Relaxed crystal structures

TaAl2 (Pnma), relaxed in r2SCAN:
{"group": "Pnma", "cell": {"a": 5.672, "b": 3.827, "c": 8.848}, "sites": [["Ta", "4c", 0.1213, 0.25, 0.1033], ["Al", "4c", 0.1214, 0.25, 0.431], ["Al", "4c", 0.143, 0.25, 0.7635]]}

TaPd2 (Immm), relaxed in r2SCAN:
{"group": "Immm", "cell": {"a": 2.882, "b": 3.83, "c": 8.447}, "sites": [["Ta", "2a", 0, 0, 0], ["Pd", "4i", 0, 0, 0.335]]}

TaSn2 (Fddd), relaxed in r2SCAN:
{"group": "Fddd", "origin": 2, "cell": {"a": 5.681, "b": 9.808, "c": 19.258}, "sites": [["Ta", "16g", 0.125, 0.125, 0.2525], ["Sn", "16f", 0.125, 0.2929, 0.125], ["Sn", "16g", 0.125, 0.125, 0.5437]]}

TaOs2 (I41/amd), relaxed in r2SCAN:
{"group": "I4_1/amd", "origin": 2, "cell": {"a": 3.902, "c": 24.115}, "sites": [["Ta", "8e", 0, 0.25, 0.2973], ["Os", "8e", 0, 0.25, 0.1259], ["Os", "8e", 0, 0.25, 0.7934]]}

TaNi2 (I4/mmm), relaxed in r2SCAN:
{"group": "I4/mmm", "cell": {"a": 3.145, "c": 7.827}, "sites": [["Ta", "2a", 0, 0, 0], ["Ni", "4e", 0, 0, 0.3336]]}

TaAl2 (I41/amd), relaxed in r2SCAN:
{"group": "I4_1/amd", "origin": 2, "cell": {"a": 3.936, "c": 24.684}, "sites": [["Ta", "8e", 0, 0.25, 0.2989], ["Al", "8e", 0, 0.25, 0.1243], ["Al", "8e", 0, 0.25, 0.7871]]}

TaAl2 (Immm), relaxed in r2SCAN:
{"group": "Immm", "cell": {"a": 2.884, "b": 3.717, "c": 9.088}, "sites": [["Ta", "2a", 0, 0, 0], ["Al", "4i", 0, 0, 0.3287]]}

TaOs2 (Cmcm), relaxed in r2SCAN:
{"group": "Cmcm", "cell": {"a": 8.517, "b": 4.788, "c": 4.522}, "sites": [["Ta", "4c", 0, 0.1981, 0.25], ["Os", "8g", 0.3287, 0.1738, 0.25]]}

TaIr2 (Cmcm), relaxed in r2SCAN:
{"group": "Cmcm", "cell": {"a": 8.445, "b": 4.906, "c": 4.442}, "sites": [["Ta", "4c", 0, 0.194, 0.25], ["Ir", "8g", 0.3289, 0.164, 0.25]]}
